Relaxed structures from a DFT study of atomic O adsorbed on Mo(110) precovered with 1.7 (Cp) per nm²

They can include metastable forms and reference structures, such as a clean host or a free molecule. Learned potentials proposed many of the starting structures, and made any amorphous part.

A slab (C15H15Mo100O), relaxed in rev-vdW-DF2 with the first 50 atoms held:
131
Lattice="13.6343 0 0 -4.5448 12.8545 0 0 0 22.5" pbc="T T F"
Mo 0 0 6
Mo 2.727 0 6
Mo 5.454 0 6
Mo 8.181 0 6
Mo 10.907 0 6
Mo -0.909 2.571 6
Mo 1.818 2.571 6
Mo 4.545 2.571 6
Mo 7.272 2.571 6
Mo 9.998 2.571 6
Mo -1.818 5.142 6
Mo 0.909 5.142 6
Mo 3.636 5.142 6
Mo 6.363 5.142 6
Mo 9.089 5.142 6
Mo -2.727 7.713 6
Mo 0 7.713 6
Mo 2.727 7.713 6
Mo 5.454 7.713 6
Mo 8.181 7.713 6
Mo -3.636 10.284 6
Mo -0.909 10.284 6
Mo 1.818 10.284 6
Mo 4.545 10.284 6
Mo 7.272 10.284 6
Mo 0.909 1.286 8.226
Mo 3.636 1.286 8.226
Mo 6.363 1.286 8.226
Mo 9.089 1.286 8.226
Mo 11.816 1.286 8.226
Mo 0 3.856 8.226
Mo 2.727 3.856 8.226
Mo 5.454 3.856 8.226
Mo 8.181 3.856 8.226
Mo 10.907 3.856 8.226
Mo -0.909 6.427 8.226
Mo 1.818 6.427 8.226
Mo 4.545 6.427 8.226
Mo 7.272 6.427 8.226
Mo 9.999 6.427 8.226
Mo -1.818 8.998 8.226
Mo 0.909 8.998 8.226
Mo 3.636 8.998 8.226
Mo 6.363 8.998 8.226
Mo 9.089 8.998 8.226
Mo -2.727 11.569 8.226
Mo 0 11.569 8.226
Mo 2.727 11.569 8.226
Mo 5.454 11.569 8.226
Mo 8.181 11.569 8.226
Mo 8.175 0.015 10.399
Mo 1.817 2.547 10.445
Mo 10.006 2.592 10.435
Mo -1.783 5.143 10.437
Mo 3.652 5.146 10.436
Mo -0.007 7.703 10.434
Mo 1.821 10.3 10.436
Mo 9.075 12.847 10.425
Mo 5.438 0.02 10.463
Mo 10.899 0 10.481
Mo -0.902 2.568 10.455
Mo 4.522 2.584 10.457
Mo 7.276 2.56 10.462
Mo 0.936 5.131 10.475
Mo 6.381 5.126 10.468
Mo 9.098 5.143 10.458
Mo 2.716 7.723 10.475
Mo 5.452 7.707 10.463
Mo 8.169 7.712 10.463
Mo 10.904 7.711 10.46
Mo -3.632 10.299 10.465
Mo -0.89 10.274 10.469
Mo 4.555 10.275 10.462
Mo 7.281 10.276 10.467
Mo -1.812 12.841 10.464
Mo 6.307 1.314 12.541
Mo 1.836 6.429 12.542
Mo 5.409 11.571 12.544
Mo 0.903 1.277 12.612
Mo 11.795 1.319 12.646
Mo 10.9 3.833 12.624
Mo 5.494 3.876 12.559
Mo -0.905 6.407 12.556
Mo 4.58 6.447 12.569
Mo 7.301 6.441 12.611
Mo 9.99 6.423 12.585
Mo 9.166 8.925 12.597
Mo -1.838 8.981 12.578
Mo -2.738 11.527 12.573
Mo 2.702 11.531 12.565
Mo 8.192 11.527 12.647
Mo 9.05 1.248 12.656
Mo 3.592 1.269 12.708
Mo 0.052 3.827 12.667
Mo 2.76 3.881 12.702
Mo 8.231 3.854 12.714
Mo 0.877 8.97 12.708
Mo 3.62 9.01 12.682
Mo 6.396 8.992 12.677
Mo 0.031 11.575 12.705
O 6.731 10.682 13.824
C 2.062 1.529 14.648
C 10.994 2.666 14.635
C 9.759 3.53 14.648
C 2.898 10.428 14.632
C 1.682 11.316 14.636
C 10.524 1.26 14.712
C 0.822 2.38 14.653
C 8.607 2.6 14.732
C 1.282 3.786 14.748
C 3.206 2.464 14.757
C 2.397 9.04 14.751
C 0.509 10.415 14.755
C 9.091 1.247 14.895
C 2.713 3.81 14.94
C 0.965 9.056 14.944
H 11.138 0.444 15.108
H 2.058 0.611 15.242
H 4.176 2.167 15.166
H 7.641 2.9 15.152
H 0.656 4.589 15.152
H 3.006 8.229 15.162
H -0.448 10.741 15.174
H 3.775 10.732 15.214
H 1.71 12.236 15.231
H -0.014 2.048 15.276
H 11.828 2.983 15.268
H 9.769 4.427 15.274
H 8.537 0.443 15.377
H 3.267 4.615 15.419
H 0.395 8.274 15.441

A slab (C15H15Mo100O), relaxed in rev-vdW-DF2 with the first 50 atoms held:
131
Lattice="13.6343 0 0 -4.5448 12.8545 0 0 0 22.5" pbc="T T F"
Mo 0 0 6
Mo 2.727 0 6
Mo 5.454 0 6
Mo 8.181 0 6
Mo 10.907 0 6
Mo -0.909 2.571 6
Mo 1.818 2.571 6
Mo 4.545 2.571 6
Mo 7.272 2.571 6
Mo 9.998 2.571 6
Mo -1.818 5.142 6
Mo 0.909 5.142 6
Mo 3.636 5.142 6
Mo 6.363 5.142 6
Mo 9.089 5.142 6
Mo -2.727 7.713 6
Mo 0 7.713 6
Mo 2.727 7.713 6
Mo 5.454 7.713 6
Mo 8.181 7.713 6
Mo -3.636 10.284 6
Mo -0.909 10.284 6
Mo 1.818 10.284 6
Mo 4.545 10.284 6
Mo 7.272 10.284 6
Mo 0.909 1.286 8.226
Mo 3.636 1.286 8.226
Mo 6.363 1.286 8.226
Mo 9.089 1.286 8.226
Mo 11.816 1.286 8.226
Mo 0 3.856 8.226
Mo 2.727 3.856 8.226
Mo 5.454 3.856 8.226
Mo 8.181 3.856 8.226
Mo 10.907 3.856 8.226
Mo -0.909 6.427 8.226
Mo 1.818 6.427 8.226
Mo 4.545 6.427 8.226
Mo 7.272 6.427 8.226
Mo 9.999 6.427 8.226
Mo -1.818 8.998 8.226
Mo 0.909 8.998 8.226
Mo 3.636 8.998 8.226
Mo 6.363 8.998 8.226
Mo 9.089 8.998 8.226
Mo -2.727 11.569 8.226
Mo 0 11.569 8.226
Mo 2.727 11.569 8.226
Mo 5.454 11.569 8.226
Mo 8.181 11.569 8.226
Mo 8.166 0.035 10.426
Mo 4.526 2.56 10.448
Mo 9.995 2.563 10.431
Mo 6.365 5.15 10.434
Mo -1.799 5.153 10.444
Mo 0.013 7.718 10.409
Mo 1.835 10.298 10.435
Mo -1.808 12.829 10.433
Mo -4.529 12.852 10.447
Mo 5.453 0.003 10.456
Mo 1.805 2.566 10.463
Mo 7.251 2.591 10.473
Mo 12.711 2.573 10.475
Mo 0.933 5.13 10.463
Mo 3.658 5.124 10.454
Mo 9.108 5.131 10.48
Mo -2.724 7.721 10.453
Mo 2.717 7.715 10.46
Mo 5.447 7.717 10.459
Mo 8.18 7.697 10.472
Mo -0.896 10.271 10.473
Mo 4.551 10.289 10.471
Mo 7.279 10.274 10.476
Mo 9.99 10.297 10.452
Mo 6.374 12.846 10.475
Mo 8.188 3.871 12.542
Mo 1.87 6.381 12.534
Mo 0.877 1.238 12.563
Mo 3.647 1.286 12.609
Mo 9.082 1.289 12.551
Mo 11.831 1.252 12.552
Mo -0.919 6.388 12.579
Mo 4.567 6.467 12.556
Mo 7.279 6.455 12.573
Mo 9.178 8.921 12.601
Mo -1.86 8.992 12.558
Mo -2.754 11.55 12.577
Mo 2.71 11.555 12.61
Mo 5.415 11.621 12.59
Mo 6.325 1.32 12.667
Mo 2.732 3.809 12.711
Mo 10.893 3.814 12.712
Mo 0.005 3.877 12.706
Mo 5.469 3.9 12.701
Mo 10.063 6.419 12.726
Mo 0.883 8.956 12.667
Mo 3.619 9.012 12.677
Mo 6.389 9.012 12.675
Mo 0.032 11.534 12.661
Mo 8.188 11.515 12.677
O 6.726 10.662 13.843
C 3.497 2.441 14.648
C -0.76 5.301 14.633
C -1.992 6.171 14.646
C 2.882 10.348 14.64
C 4.718 1.559 14.651
C 2.363 8.962 14.726
C 0.492 10.358 14.732
C 1.677 11.247 14.655
C 5.886 2.467 14.754
C 3.993 3.833 14.759
C -1.24 3.902 14.754
C 10.485 5.253 14.771
C 5.426 3.822 14.944
C 10.962 3.898 14.948
C 0.928 8.991 14.906
H 2.958 8.136 15.129
H -0.471 10.687 15.135
H 2.637 2.127 15.245
H 6.853 2.147 15.156
H -0.623 3.098 15.168
H 3.387 4.646 15.17
H 0.102 5.619 15.229
H 9.531 5.568 15.205
H -1.975 7.088 15.242
H 3.753 10.634 15.236
H 4.689 0.658 15.27
H 1.717 12.14 15.285
H 10.409 3.105 15.448
H 5.998 4.617 15.418
H 0.349 8.212 15.399

A slab (C15H15Mo100O), relaxed in rev-vdW-DF2 with the first 50 atoms held:
131
Lattice="13.6343 0 0 -4.5448 12.8545 0 0 0 22.5" pbc="T T F"
Mo 0 0 6
Mo 2.727 0 6
Mo 5.454 0 6
Mo 8.181 0 6
Mo 10.907 0 6
Mo -0.909 2.571 6
Mo 1.818 2.571 6
Mo 4.545 2.571 6
Mo 7.272 2.571 6
Mo 9.998 2.571 6
Mo -1.818 5.142 6
Mo 0.909 5.142 6
Mo 3.636 5.142 6
Mo 6.363 5.142 6
Mo 9.089 5.142 6
Mo -2.727 7.713 6
Mo 0 7.713 6
Mo 2.727 7.713 6
Mo 5.454 7.713 6
Mo 8.181 7.713 6
Mo -3.636 10.284 6
Mo -0.909 10.284 6
Mo 1.818 10.284 6
Mo 4.545 10.284 6
Mo 7.272 10.284 6
Mo 0.909 1.286 8.226
Mo 3.636 1.286 8.226
Mo 6.363 1.286 8.226
Mo 9.089 1.286 8.226
Mo 11.816 1.286 8.226
Mo 0 3.856 8.226
Mo 2.727 3.856 8.226
Mo 5.454 3.856 8.226
Mo 8.181 3.856 8.226
Mo 10.907 3.856 8.226
Mo -0.909 6.427 8.226
Mo 1.818 6.427 8.226
Mo 4.545 6.427 8.226
Mo 7.272 6.427 8.226
Mo 9.999 6.427 8.226
Mo -1.818 8.998 8.226
Mo 0.909 8.998 8.226
Mo 3.636 8.998 8.226
Mo 6.363 8.998 8.226
Mo 9.089 8.998 8.226
Mo -2.727 11.569 8.226
Mo 0 11.569 8.226
Mo 2.727 11.569 8.226
Mo 5.454 11.569 8.226
Mo 8.181 11.569 8.226
Mo 4.547 2.579 10.435
Mo 10.02 2.58 10.445
Mo 0.908 5.127 10.44
Mo 6.373 5.11 10.434
Mo -1.821 5.17 10.434
Mo 8.169 7.698 10.44
Mo -0.915 10.28 10.448
Mo 9.989 10.276 10.412
Mo -1.836 12.844 10.444
Mo 3.636 12.837 10.438
Mo 5.435 0.009 10.476
Mo 10.889 0.014 10.454
Mo 13.61 0.007 10.466
Mo 7.291 2.549 10.473
Mo -0.894 2.572 10.462
Mo 1.834 2.557 10.472
Mo 3.623 5.146 10.475
Mo 9.093 5.138 10.453
Mo -2.734 7.729 10.471
Mo 0.018 7.704 10.456
Mo 2.724 7.718 10.473
Mo 5.454 7.708 10.465
Mo 1.817 10.294 10.478
Mo 4.571 10.266 10.458
Mo 7.288 10.279 10.466
Mo 6.355 1.28 12.546
Mo 8.135 11.601 12.538
Mo 5.476 3.846 12.559
Mo 0.048 3.883 12.56
Mo 2.717 3.909 12.573
Mo 10.902 3.854 12.612
Mo -0.895 6.431 12.557
Mo 4.609 6.371 12.562
Mo 7.31 6.429 12.622
Mo -1.762 8.991 12.551
Mo 0.86 9.055 12.639
Mo 5.448 11.518 12.553
Mo -2.711 11.607 12.579
Mo 2.735 11.568 12.551
Mo 9.08 1.24 12.706
Mo 0.911 1.264 12.707
Mo 3.658 1.331 12.713
Mo 11.811 1.331 12.706
Mo 8.229 3.814 12.672
Mo 1.833 6.454 12.672
Mo 9.97 6.46 12.669
Mo 6.357 8.943 12.706
Mo 3.653 8.954 12.677
Mo 9.12 9.043 12.668
Mo -0.051 11.569 12.707
O 2.214 8.082 13.846
C 11.054 2.691 14.642
C 8.384 6.749 14.646
C 7.163 7.635 14.64
C -1.627 11.813 14.642
C -2.857 12.684 14.636
C 9.833 3.573 14.651
C 9.556 7.659 14.729
C 7.662 9.028 14.741
C 2.168 1.228 14.757
C 10.558 1.297 14.751
C 8.665 2.664 14.754
C -0.469 12.73 14.765
C 3.601 1.23 14.948
C 9.125 1.308 14.944
C 9.097 9.018 14.909
H 10.521 7.345 15.142
H 11.165 0.484 15.161
H 1.552 2.032 15.172
H 7.7 2.983 15.162
H 11.916 3.003 15.239
H 6.307 7.331 15.249
H 7.057 9.84 15.152
H -1.641 10.891 15.231
H -3.72 12.364 15.23
H 0.489 12.412 15.189
H 9.865 4.467 15.278
H 8.355 5.867 15.292
H 8.557 0.519 15.431
H 4.157 2.022 15.446
H 9.669 9.806 15.394
